Relaxed surfaces of IrTeP (Pbca)

Miller indices refer to the conventional cell with roughly a = 6.0 Å, b = 6.1 Å, c = 12.0 Å. A slab's termination, or an adsorbate's site, needn't be the most stable one. Unless it was free, the lattice is the bulk crystal's, which may come from another functional.

A (001) slab (8 Ir, 8 P and 8 Te atoms), relaxed in r2SCAN+rVV10:
24
Lattice="5.963 0 0 0 6.0575 0 0 0 24.5195" pbc="T T F"
Te 3.643 0.418 6.972
Te 5.302 3.446 6.972
Ir 0.105 1.123 7.904
Ir 2.877 4.152 7.904
P 2.234 1.958 8.4
P 0.748 4.987 8.4
P 5.185 1.054 9.964
P 3.76 4.082 9.964
Ir 3.122 1.953 10.597
Ir 5.822 4.981 10.597
Te 0.695 2.581 11.352
Te 2.286 5.61 11.352
Te 3.677 2.581 13.168
Te 5.268 5.61 13.168
Ir 0.141 1.953 13.923
Ir 2.841 4.981 13.923
P 2.203 1.054 14.556
P 0.778 4.082 14.556
P 5.215 1.958 16.12
P 3.729 4.987 16.12
Ir 3.086 1.123 16.616
Ir 5.858 4.152 16.616
Te 0.661 0.418 17.548
Te 2.32 3.446 17.548

A (001) slab (16 Ir, 16 P and 16 Te atoms), relaxed in r2SCAN+rVV10 with the first 28 atoms held:
48
Lattice="5.963 0 0 0 6.0575 0 0 0 36.512" pbc="T T F"
Te 0.69 2.56 11.363
Te 2.291 5.589 11.363
Te 3.672 2.56 13.156
Te 5.273 5.589 13.156
Ir 0.124 1.925 13.865
Ir 2.857 4.954 13.865
P 2.222 1.054 14.495
P 0.76 4.083 14.495
P 5.203 1.975 16.02
P 3.741 5.004 16.02
Ir 3.106 1.104 16.651
Ir 5.839 4.132 16.651
Te 0.69 0.468 17.359
Te 2.291 3.497 17.359
Te 3.672 0.468 19.153
Te 5.273 3.497 19.153
Ir 0.124 1.104 19.861
Ir 2.857 4.132 19.861
P 2.222 1.975 20.492
P 0.76 5.004 20.492
P 5.203 1.054 22.017
P 3.741 4.083 22.017
Ir 3.106 1.925 22.647
Ir 5.839 4.954 22.647
Te 0.69 2.56 23.356
Te 2.291 5.589 23.356
Te 3.672 2.56 25.149
Te 5.273 5.589 25.149
Te 3.642 0.399 6.96
Te 5.302 3.428 6.96
Ir 0.103 1.102 7.901
Ir 2.879 4.131 7.901
P 2.232 1.936 8.399
P 0.75 4.965 8.399
P 5.184 1.032 9.96
P 3.76 4.061 9.96
Ir 3.122 1.932 10.598
Ir 5.822 4.96 10.598
Ir 0.141 1.932 25.914
Ir 2.841 4.96 25.914
P 2.203 1.032 26.552
P 0.779 4.061 26.552
P 5.213 1.936 28.112
P 3.731 4.965 28.112
Ir 3.084 1.102 28.611
Ir 5.86 4.131 28.611
Te 0.661 0.399 29.552
Te 2.321 3.428 29.552
